Relaxed structures from a DFT study of the aqueous equilibrium [Ti(C2H4NO2)(OH)3(H2O)] ⇌ [TiO(C2H4NO2)(OH)2(H2O)]⁻ + H⁺; ligand, in any protonation state: glycinate

They can include metastable forms and fragments. Learned potentials proposed many of the starting structures.

A dissolved species (2 C, 9 H, 1 N, 6 O and 1 Ti atoms, singlet), relaxed in B3LYP-D4 in a continuum of water:
19
pbc="F F F"
Ti 0.412 0.538 0.898
N 0.279 -1.193 -0.528
C -1.116 -1.541 -0.83
C -2.022 -0.353 -0.537
O -1.473 0.592 0.159
O -3.195 -0.333 -0.918
H 0.783 -1.998 -0.15
H 0.771 -0.913 -1.379
H -1.442 -2.362 -0.173
H -1.257 -1.869 -1.87
O 0.751 1.568 -1.118
O -0.068 -0.492 2.339
O 0.285 2.241 1.615
O 2.23 0.253 0.867
H 0.564 -1.091 2.767
H 0.014 2.128 -1.411
H 0.194 3.045 1.082
H 1.537 2.137 -1.142
H 2.754 -0.358 0.328

A dissolved species (2 C, 7 H, 1 N, 5 O and 1 Ti atoms, singlet), relaxed in B3LYP-D4 in a continuum of water:
16
pbc="F F F"
Ti -0.109 -0.775 1.019
N 0.512 -0.157 -1.056
C 0.156 1.243 -1.316
C -1.031 1.617 -0.442
O -1.244 0.797 0.552
O -1.704 2.623 -0.647
H 0.023 -0.773 -1.712
H 1.512 -0.319 -1.201
H -0.077 1.438 -2.372
H 0.992 1.896 -1.024
O -0.235 -2.471 0.368
O 1.546 -0.373 1.645
O -1.106 -0.939 2.547
H 0.242 -2.849 -0.388
H 2.375 -0.561 1.175
H -1.849 -0.397 2.852

A dissolved species (2 C, 9 H, 1 N, 6 O and 1 Ti atoms, singlet), relaxed in B3LYP-D4 in a continuum of water:
19
pbc="F F F"
Ti -0.245 0.505 1.043
N 0.264 0.455 -1.152
C 1.304 -0.542 -1.441
C 1.362 -1.577 -0.325
O 0.725 -1.252 0.754
O 2.002 -2.624 -0.457
H 0.56 1.386 -1.451
H -0.59 0.243 -1.672
H 2.289 -0.051 -1.473
H 1.152 -1.046 -2.406
O -1.958 -0.808 0.29
O 1.3 1.402 1.456
O -1.354 1.911 0.618
O -0.834 0.019 2.73
H -1.71 -1.647 -0.131
H -2.592 -0.387 -0.313
H 1.393 2.356 1.305
H -1.546 2.305 -0.245
H -1.523 -0.648 2.871

A dissolved species (2 C, 9 H, 1 N, 6 O and 1 Ti atoms, singlet), relaxed in B3LYP-D4 in a continuum of water:
19
pbc="F F F"
Ti -0.073 -0.981 0.399
N 0.258 1.228 0.62
C 1.167 1.753 -0.407
C 1.206 0.807 -1.601
O 1.723 1.149 -2.668
O 0.693 -0.362 -1.388
H -0.663 1.664 0.546
H 0.604 1.433 1.56
H 2.19 1.802 -0.004
H 0.891 2.763 -0.742
O 1.565 -1.403 1.1
O -0.616 -2.618 -0.242
O -1.077 -0.75 1.945
O -1.929 -0.132 -0.653
H -1.354 -2.749 -0.858
H -2.773 -0.447 -0.292
H -1.605 -1.508 2.244
H 1.763 -1.339 2.047
H -1.97 -0.31 -1.606

A dissolved species (2 C, 9 H, 1 N, 6 O and 1 Ti atoms, singlet), relaxed in B3LYP-D4 in a continuum of water:
19
pbc="F F F"
Ti -0.131 -0.909 -1.496
N 1.088 1.074 1.521
C -0.304 0.966 2.019
C -1.314 0.811 0.884
O -0.838 0.654 -0.296
O -2.517 0.839 1.168
H 1.314 0.264 0.872
H 1.235 1.945 0.996
H -0.548 1.852 2.621
H -0.369 0.079 2.665
O -0.105 0.388 -2.833
O 0.565 -2.249 -2.55
O -1.672 -1.837 -1.076
O 1.293 -0.948 -0.242
H 1.757 1.071 2.301
H -0.466 1.256 -2.595
H 1.448 -2.254 -2.951
H -2.43 -1.387 -0.67
H 1.992 -1.612 -0.337

A dissolved species (2 C, 7 H, 1 N, 5 O and 1 Ti atoms, singlet), relaxed in B3LYP-D4 in a continuum of water:
16
pbc="F F F"
Ti 0.905 -1.758 -0.175
N -1.346 1.004 0.229
C -0.217 1.843 -0.248
C 1.154 1.319 0.171
O 2.103 2.095 0.204
O 1.235 0.056 0.453
H -2.239 1.386 -0.108
H -1.396 0.984 1.256
H -0.353 2.866 0.123
H -0.249 1.861 -1.347
O 1.331 -3.027 1.129
O -0.939 -1.66 -0.552
O 1.777 -2.102 -1.546
H -1.28 0.006 -0.106
H 0.809 -3.014 1.948
H -1.294 -1.858 -1.432

A dissolved species (2 C, 9 H, 1 N, 6 O and 1 Ti atoms, singlet), relaxed in B3LYP-D4 in a continuum of water:
19
pbc="F F F"
Ti 1.156 -1.241 -0.441
N -1.576 0.835 1.221
C -1.41 1.759 0.074
C -0.001 1.704 -0.516
O 0.777 0.785 -0.075
O 0.298 2.536 -1.38
H -1.277 -0.149 0.952
H -2.554 0.81 1.532
H -2.123 1.463 -0.709
H -1.646 2.783 0.39
O 2.61 -0.975 0.692
O 1.466 -3.041 -0.687
O 1.24 -0.83 -2.24
O -0.559 -1.49 0.332
H -1.006 1.126 2.025
H 2.76 -0.064 0.989
H 1.435 -3.718 0.006
H 1.347 0.087 -2.538
H -0.939 -2.38 0.374

A dissolved species (2 C, 7 H, 1 N, 5 O and 1 Ti atoms, singlet), relaxed in B3LYP-D4 in a continuum of water:
16
pbc="F F F"
Ti -2.432 -0.181 0.484
N 2.927 0.479 -0.456
C 1.799 -0.467 -0.275
C 0.489 0.276 -0.064
O -0.524 -0.513 0.079
O 0.453 1.505 -0.044
H 3.051 1.086 0.367
H 2.78 1.097 -1.267
H 2.011 -1.104 0.594
H 1.728 -1.104 -1.167
O -3.189 -1.83 0.92
O -2.543 0.888 1.752
O -3.249 0.51 -1.043
H 3.811 -0.027 -0.607
H -3.594 1.415 -1.082
H -3.516 -2.031 1.81

A dissolved species (2 C, 11 H, 1 N, 7 O and 1 Ti atoms, singlet), relaxed in B3LYP-D4 in a continuum of water:
22
pbc="F F F"
Ti 1.244 -1.04 0.119
N -2.035 0.851 0.11
C -1.811 1.162 -1.32
C -0.337 1.075 -1.711
O 0.492 0.685 -0.817
O -0.033 1.393 -2.868
H -3.038 0.806 0.323
H -1.577 -0.093 0.347
H -2.194 2.166 -1.546
H -2.374 0.434 -1.922
O 1.789 -2.327 1.336
O -0.66 -1.38 0.401
O 1.473 -2 -1.428
O 2.831 -0.025 0.229
O 0.815 0.317 2.251
H -1.622 1.566 0.721
H 1.771 -2.145 2.289
H -0.881 -2.094 1.018
H 2.27 -1.875 -1.97
H 2.83 0.867 -0.149
H -0.129 0.447 2.427
H 1.176 1.212 2.159

A dissolved species with 12 outer waters (2 C, 33 H, 1 N, 18 O and 1 Ti atoms, singlet), relaxed in B3LYP-D4 in a continuum of water:
55
pbc="F F F"
Ti -0.505 0.447 1.085
N -0.774 -1.569 0.097
C -2.197 -1.89 -0.061
C -3.001 -0.605 -0.129
O -2.415 0.444 0.311
O -4.168 -0.601 -0.569
H -0.292 -2.299 0.629
H -0.322 -1.548 -0.818
H -2.553 -2.442 0.824
H -2.402 -2.511 -0.944
O -0.09 1.009 -1.09
O -0.992 -0.272 2.68
O -0.575 2.235 1.447
O 1.333 0.075 1.137
H -0.496 -1.038 3.077
H -0.878 1.42 -1.526
H -0.657 2.965 0.783
H 0.611 1.706 -1.152
H 1.759 -0.665 0.636
O 1.181 -1.006 -2.511
H 1.626 -0.694 -3.313
H 0.735 -0.215 -2.128
O 3.28 1.863 0.691
H 2.527 1.259 0.938
H 3.499 2.357 1.496
O -0.697 4.18 -0.513
H 0.211 3.954 -0.803
H -1.269 3.682 -1.14
O 4.889 -0.236 -0.159
H 5.517 -0.494 0.533
H 4.429 0.562 0.195
O 1.762 3.019 -1.232
H 2.417 2.719 -0.553
H 2.254 3.12 -2.06
O 2.464 -0.235 3.627
H 3.382 -0.504 3.475
H 2.094 -0.072 2.724
O 2.644 -1.834 -0.331
H 2.216 -1.585 -1.185
H 3.506 -1.352 -0.299
O -4.694 1.924 -1.517
H -4.612 1.009 -1.152
H -5.308 1.847 -2.262
O -2.118 2.455 -2.216
H -2.079 2.632 -3.167
H -3.072 2.274 -2.009
O 1.256 -3.521 1.325
H 1.86 -3.002 0.743
H 1.549 -4.442 1.262
O 0.557 -2.271 3.698
H 1.307 -1.648 3.827
H 0.812 -2.777 2.892
O -5.37 -2.886 -1.558
H -4.914 -2.079 -1.22
H -5.224 -2.866 -2.515

A dissolved species with 12 outer waters (2 C, 33 H, 1 N, 18 O and 1 Ti atoms, singlet), relaxed in B3LYP-D4 in a continuum of water:
55
pbc="F F F"
Ti 0.878 -0.567 -0.244
N 1.173 -2.37 -1.566
C -0.046 -3.186 -1.624
C -1.252 -2.354 -1.209
O -0.976 -1.18 -0.758
O -2.405 -2.803 -1.275
H 1.97 -2.937 -1.244
H 1.411 -2.012 -2.492
H 0.032 -4.021 -0.91
H -0.226 -3.62 -2.619
O 0.743 0.391 -2.215
O 0.929 -1.672 1.232
O 0.167 1.003 0.501
O 2.688 -0.201 -0.353
H 1.784 -1.99 1.579
H -0.121 0.873 -2.359
H 0.498 1.884 0.198
H 1.461 1.051 -2.348
H 3.039 0.53 -0.902
O 3.808 -2.034 1.324
H 4.61 -1.823 1.824
H 3.633 -1.262 0.734
O -2.565 1.295 0.076
H -3.009 0.458 0.349
H -1.611 1.156 0.285
O -1.611 -3.123 4.903
H -1.103 -2.688 5.603
H -1.529 -2.522 4.123
O -1.6 1.67 -2.535
H -2.072 1.444 -1.701
H -1.409 2.627 -2.426
O -1.44 -1.502 2.68
H -1.296 -0.559 2.936
H -0.621 -1.709 2.172
O 3.344 -4.118 -0.41
H 3.629 -3.424 0.23
H 4.101 -4.237 -1.002
O -0.734 1.149 3.077
H -0.368 1.153 2.157
H -1.483 1.764 3.046
O -3.578 -1.194 0.876
H -3.319 -1.735 0.102
H -2.852 -1.352 1.525
O 1.096 3.444 -0.393
H 1.356 4.077 0.293
H 0.328 3.855 -0.868
O -1.119 4.311 -1.686
H -1.169 5.165 -2.141
H -1.849 4.309 -1.013
O -3.004 3.97 0.24
H -2.962 2.98 0.244
H -3.913 4.184 -0.018
O 2.862 2.096 -1.962
H 3.368 2.614 -2.605
H 2.334 2.74 -1.428

A dissolved species (2 C, 6 H, 1 N, 5 O and 1 Ti atoms, charge -1, singlet), relaxed in B3LYP-D4 in a continuum of water:
15
pbc="F F F"
Ti -0.823 -0.408 0.945
N 0.724 -0.64 -0.695
C 1.315 0.653 -1.058
C 0.305 1.762 -0.787
O -0.686 1.422 -0.036
O 0.471 2.897 -1.252
H 0.239 -1.05 -1.497
H 1.443 -1.313 -0.422
H 2.189 0.848 -0.417
H 1.651 0.698 -2.105
O -2.587 0.073 1.479
O -1.203 -2.243 0.588
O 0.206 -0.29 2.251
H -2.735 0.505 2.333
H -0.509 -2.913 0.674

A dissolved species (2 C, 8 H, 1 N, 6 O and 1 Ti atoms, charge -1, singlet), relaxed in B3LYP-D4 in a continuum of water:
18
pbc="F F F"
Ti -0.68 -0.376 -0.947
N 0.105 1.34 0.332
C 1.566 1.312 0.467
C 2.081 -0.112 0.274
O 1.248 -0.93 -0.261
O 3.242 -0.406 0.602
H -0.215 2.24 -0.031
H -0.342 1.217 1.242
H 1.918 1.707 1.432
H 2.018 1.925 -0.328
O -1.057 -2.231 -1.275
O -2.434 0.298 -0.565
O -1.058 -1.175 1.523
O -0.301 0.273 -2.436
H -2.799 0.947 -1.183
H -0.944 -2.55 -2.181
H -0.422 -1.883 1.712
H -1.926 -1.595 1.622

A dissolved species (2 C, 8 H, 1 N, 6 O and 1 Ti atoms, charge -1, singlet), relaxed in B3LYP-D4 in a continuum of water:
18
pbc="F F F"
Ti 1.766 -0.628 0.343
N -1.871 0.504 0.827
C -1.996 0.365 -0.642
C -1.028 -0.676 -1.206
O -0.168 -1.165 -0.4
O -1.141 -0.973 -2.406
H -0.837 0.693 1.097
H -2.456 1.273 1.173
H -3.028 0.098 -0.905
H -1.764 1.338 -1.099
O 2.314 -0.777 -1.514
O 1.938 -2.039 1.245
O 3.403 0.264 0.801
O 0.696 0.792 1.219
H 1.136 1.39 1.838
H -2.172 -0.35 1.311
H 3.525 1.136 0.397
H 1.684 -1.246 -2.08

A dissolved species (2 C, 10 H, 1 N, 7 O and 1 Ti atoms, charge -1, singlet), relaxed in B3LYP-D4 in a continuum of water:
21
pbc="F F F"
Ti -1.141 -1.019 0.26
N 0.743 -0.69 -1.014
C 1.959 0.041 -0.617
C 1.84 1.569 -0.629
O 2.911 2.211 -0.56
O 0.684 2.104 -0.67
H 1.004 -1.672 -1.132
H 0.457 -0.386 -1.949
H 2.809 -0.227 -1.264
H 2.23 -0.253 0.409
O -1.567 0.814 -0.907
O -2.631 -0.546 1.372
O -0.166 0.815 1.744
O -1.773 -2.126 -0.81
O -0.068 -2.068 1.433
H -0.73 1.375 -0.889
H -2.267 1.35 -0.505
H -3.475 -0.971 1.166
H -0.935 1.151 2.23
H 0.073 1.531 1.125
H 0.044 -3.002 1.209

A dissolved species (2 C, 6 H, 1 N, 5 O and 1 Ti atoms, charge -1, singlet), relaxed in B3LYP-D4 in a continuum of water:
15
pbc="F F F"
Ti -1.111 0.226 -0.667
N 0.595 -1.02 0.161
C 1.673 -0.168 0.674
C 1.085 1.157 1.147
O -0.11 1.401 0.726
O 1.744 1.925 1.859
H 0.205 -1.594 0.913
H 0.941 -1.672 -0.545
H 2.374 0.064 -0.144
H 2.249 -0.635 1.486
O -2.647 1.324 -0.405
O -2.041 -1.436 -0.755
O -0.435 0.576 -2.149
H -2.85 2.027 -1.038
H -1.674 -2.175 -1.262

A dissolved species (2 C, 8 H, 1 N, 6 O and 1 Ti atoms, charge -1, singlet), relaxed in B3LYP-D4 in a continuum of water:
18
pbc="F F F"
Ti -1.164 0.249 0.268
N 0.871 -0.718 0.739
C 1.921 -0.207 -0.15
C 1.323 0.358 -1.436
O 0.062 0.59 -1.412
O 2.059 0.594 -2.409
H 0.751 -1.724 0.609
H 1.128 -0.578 1.717
H 2.445 0.626 0.344
H 2.677 -0.966 -0.4
O -2.689 1.156 -0.4
O -0.395 1.874 0.923
O -1.753 -0.367 1.922
O -1.568 -1.388 -0.661
H -3.299 0.611 -0.919
H 0.148 2.425 0.343
H -1.316 -1.034 2.47
H -1.2 -1.503 -1.549

A dissolved species (2 C, 8 H, 1 N, 6 O and 1 Ti atoms, charge -1, singlet), relaxed in B3LYP-D4 in a continuum of water:
18
pbc="F F F"
Ti -0.784 -0.424 0.819
N -0.197 0.986 -0.897
C 0.998 0.513 -1.605
C 1.83 -0.41 -0.715
O 1.24 -0.865 0.327
O 2.995 -0.696 -1.044
H -0.028 1.901 -0.477
H -0.98 1.099 -1.542
H 0.695 -0.083 -2.48
H 1.631 1.334 -1.973
O -2.464 0.398 0.903
O 0.013 0.896 1.961
O -1.253 -1.636 -0.555
O -0.845 -1.77 2.158
H -2.566 1.254 1.344
H 0.976 0.979 1.976
H -0.679 -1.992 -1.246
H -0.583 -1.484 3.046

A dissolved species (2 C, 8 H, 1 N, 6 O and 1 Ti atoms, charge -1, singlet), relaxed in B3LYP-D4 in a continuum of water:
18
pbc="F F F"
Ti 0.105 0.314 -1.149
N 0.659 0.184 1.048
C -0.449 -0.357 1.848
C -1.349 -1.244 0.992
O -1.216 -1.113 -0.276
O -2.165 -2.006 1.539
H 1.481 -0.417 1.136
H 0.938 1.104 1.395
H -1.075 0.472 2.213
H -0.101 -0.92 2.727
O 1.43 1.612 -1.553
O 1.398 -1.089 -1.363
O -1.031 1.722 -0.527
O -0.791 0.013 -2.759
H 2.282 1.238 -1.823
H 2.214 -1.16 -0.849
H -0.823 2.282 0.233
H -1.506 -0.635 -2.832

A dissolved species with 12 outer waters (2 C, 32 H, 1 N, 18 O and 1 Ti atoms, charge -1, singlet), relaxed in B3LYP-D4 in a continuum of water:
54
pbc="F F F"
Ti 0.171 0.117 -0.525
N 0.772 1.942 0.689
C 2.211 1.99 0.975
C 2.833 0.614 0.767
O 2.095 -0.24 0.161
O 3.994 0.372 1.145
H 0.454 2.774 0.182
H 0.235 1.908 1.559
H 2.429 2.34 1.995
H 2.713 2.677 0.276
O -0.047 -1.772 -0.867
O -1.625 0.648 -0.222
O -0.148 -0.696 1.967
O 0.521 0.764 -2.044
H -2.037 1.274 -0.854
H -0.317 -1.974 -1.792
H 0.299 -1.551 2.193
H -1.102 -0.882 2.018
O -1.807 -3.224 0.579
H -1.312 -3.561 1.341
H -1.135 -2.699 0.061
O -3.105 -0.875 1.387
H -2.641 -0.279 0.737
H -2.784 -1.777 1.157
O -2.543 2.414 -2.207
H -2.25 1.841 -2.954
H -3.471 2.63 -2.38
O 4.479 -2.246 0.315
H 4.345 -1.324 0.648
H 4.951 -2.704 1.026
O -0.441 1.439 3.696
H -1.41 1.294 3.762
H -0.155 0.652 3.182
O -3.166 0.681 3.659
H -3.146 0.041 2.905
H -3.398 0.148 4.434
O -0.528 4.173 -1.2
H 0.263 3.906 -1.721
H -1.246 3.606 -1.549
O 1.707 3.123 -2.523
H 1.731 3.256 -3.482
H 1.319 2.216 -2.396
O 1.94 -3.455 -0.01
H 1.288 -2.811 -0.388
H 2.802 -2.985 0.033
O -1.325 0.612 -3.923
H -0.562 0.707 -3.283
H -0.997 0.934 -4.777
O -0.974 -2.148 -3.511
H -1.192 -1.218 -3.747
H -1.826 -2.609 -3.498
O 1.143 -3.03 2.542
H 1.441 -3.289 1.629
H 0.555 -3.743 2.832

A dissolved species with 12 outer waters (2 C, 32 H, 1 N, 18 O and 1 Ti atoms, charge -1, singlet), relaxed in B3LYP-D4 in a continuum of water:
54
pbc="F F F"
Ti -0.33 0.015 -0.174
N 0.221 2.012 0.802
C 1.673 2.224 0.844
C 2.374 0.874 0.819
O 1.676 -0.1 0.379
O 3.562 0.752 1.186
H -0.247 2.774 0.309
H -0.149 2.002 1.757
H 1.998 2.803 1.721
H 1.997 2.768 -0.057
O -0.342 -1.89 -0.36
O -2.115 0.461 0.243
O -0.394 -0.743 2.356
O -0.142 0.564 -1.775
H -2.445 1.356 -0.008
H -0.133 -2.233 -1.258
H 0.226 -1.506 2.331
H -1.284 -1.144 2.516
O -2.74 -3.046 0.173
H -3.278 -2.459 -0.405
H -1.823 -2.703 0.01
O 0.188 -2.704 -3.021
H 0.925 -2.061 -3.128
H -0.591 -2.191 -3.323
O 1.976 -0.529 -3.086
H 1.243 -0.046 -2.625
H 2.036 -0.12 -3.962
O 3.869 -1.993 1.692
H 4.397 -2.39 0.983
H 3.829 -1.034 1.468
O -2.868 -1.902 2.643
H -2.895 -2.604 3.31
H -2.894 -2.374 1.768
O -2.903 3.016 -0.544
H -2.21 3.124 -1.242
H -3.746 3.016 -1.021
O -3.809 -0.962 -1.393
H -3.259 -0.429 -0.766
H -3.259 -0.963 -2.206
O 1.194 -2.948 1.69
H 2.117 -2.616 1.623
H 0.744 -2.663 0.859
O -1.853 -0.787 -3.436
H -1.991 -0.323 -4.275
H -1.256 -0.205 -2.9
O 0.177 1.449 3.851
H -0.534 1.568 4.497
H -0.035 0.598 3.393
O -0.806 3.113 -2.303
H -1.036 3.188 -3.241
H -0.531 2.165 -2.174
O 5.026 2.975 1.906
H 5.948 2.679 1.906
H 4.506 2.176 1.65

A dissolved species with 12 outer waters (2 C, 32 H, 1 N, 18 O and 1 Ti atoms, charge -1, singlet), relaxed in B3LYP-D4 in a continuum of water:
54
pbc="F F F"
Ti -0.753 0.38 0.613
N -0.197 1.357 -1.38
C 1.133 0.964 -1.864
C 1.88 0.162 -0.808
O 1.214 -0.19 0.214
O 3.087 -0.137 -0.971
H -0.221 2.357 -1.182
H -0.905 1.176 -2.097
H 1.041 0.32 -2.751
H 1.746 1.829 -2.155
O -2.419 1.265 0.569
O 0.055 1.97 1.376
O -1.327 -1.082 -0.395
O -0.695 -0.585 2.259
H -2.452 2.17 0.938
H 0.952 1.907 1.754
H -1.088 -1.386 -1.303
H -0.364 -0.085 3.042
O -0.905 -1.807 -3.006
H -0.008 -1.792 -3.411
H -1.36 -0.992 -3.316
O 1.593 -2 -4.223
H 1.498 -1.966 -5.186
H 2.377 -1.429 -4.023
O -1.775 3.826 1.765
H -2.036 3.834 2.697
H -0.987 3.212 1.72
O -2.28 0.545 -3.488
H -2.651 0.848 -4.329
H -3.007 0.634 -2.818
O 0.475 0.754 4.399
H 0.784 0.118 5.061
H 1.284 1.015 3.895
O 3.807 -0.485 -3.568
H 3.803 0.373 -4.019
H 3.603 -0.276 -2.621
O 2.553 1.492 2.746
H 3.044 0.699 2.404
H 3.229 2.106 3.067
O 3.722 -0.793 1.769
H 2.968 -1.379 2.017
H 3.597 -0.643 0.806
O -2.346 -2.524 3.123
H -1.798 -3.31 3.265
H -1.71 -1.82 2.822
O 1.468 -2.332 2.44
H 1.426 -2.637 3.358
H 0.687 -1.734 2.337
O -4.084 0.735 -1.464
H -4.715 1.467 -1.533
H -3.499 0.965 -0.689
O -3.493 -2.502 0.537
H -3.2 -2.611 1.467
H -2.751 -1.985 0.139

A dissolved species with 12 outer waters (2 C, 32 H, 1 N, 18 O and 1 Ti atoms, charge -1, singlet), relaxed in B3LYP-D4 in a continuum of water:
54
pbc="F F F"
Ti -1.265 -0.237 -0.134
N -0.728 0.938 -2.012
C 0.428 0.377 -2.722
C 1.179 -0.591 -1.821
O 0.569 -0.972 -0.77
O 2.322 -0.995 -2.129
H -0.523 1.891 -1.701
H -1.543 0.997 -2.623
H 0.092 -0.198 -3.598
H 1.118 1.154 -3.083
O -2.734 0.915 0.088
O -0.187 1.035 0.886
O -2.157 -1.41 -1.355
O -1.336 -1.512 1.248
H -2.605 1.725 0.605
H 0.714 0.743 1.152
H -2.431 -2.279 -1.004
H -1.335 -1.192 2.188
O 0.621 3.264 -0.316
H 0.163 4.033 0.053
H 0.252 2.474 0.175
O 1.574 -0.892 3.855
H 1.972 -0.278 3.19
H 2.167 -0.887 4.621
O -1.193 -0.604 3.834
H -1.325 0.359 3.678
H -0.22 -0.695 3.946
O 1.102 -2.852 1.861
H 1.309 -2.309 2.651
H 0.269 -2.451 1.525
O -1.411 2.059 3.02
H -0.805 2.666 3.469
H -0.916 1.741 2.212
O 2.448 0.46 1.678
H 2.848 -0.281 1.163
H 2.827 1.298 1.321
O 3.299 -1.864 0.392
H 2.522 -2.295 0.817
H 3.003 -1.666 -0.524
O 3.208 2.848 0.528
H 2.303 3.108 0.222
H 3.475 3.544 1.147
O -3.182 -0.685 -3.705
H -2.808 -1.045 -2.852
H -3.873 -1.312 -3.966
O -4.158 1.532 -2.234
H -3.893 0.794 -2.824
H -3.682 1.338 -1.394
O -2.622 -3.718 0.374
H -3.532 -3.722 0.706
H -2.179 -2.969 0.851
O 3.492 -0.181 -4.484
H 4.289 -0.725 -4.566
H 3.075 -0.475 -3.638
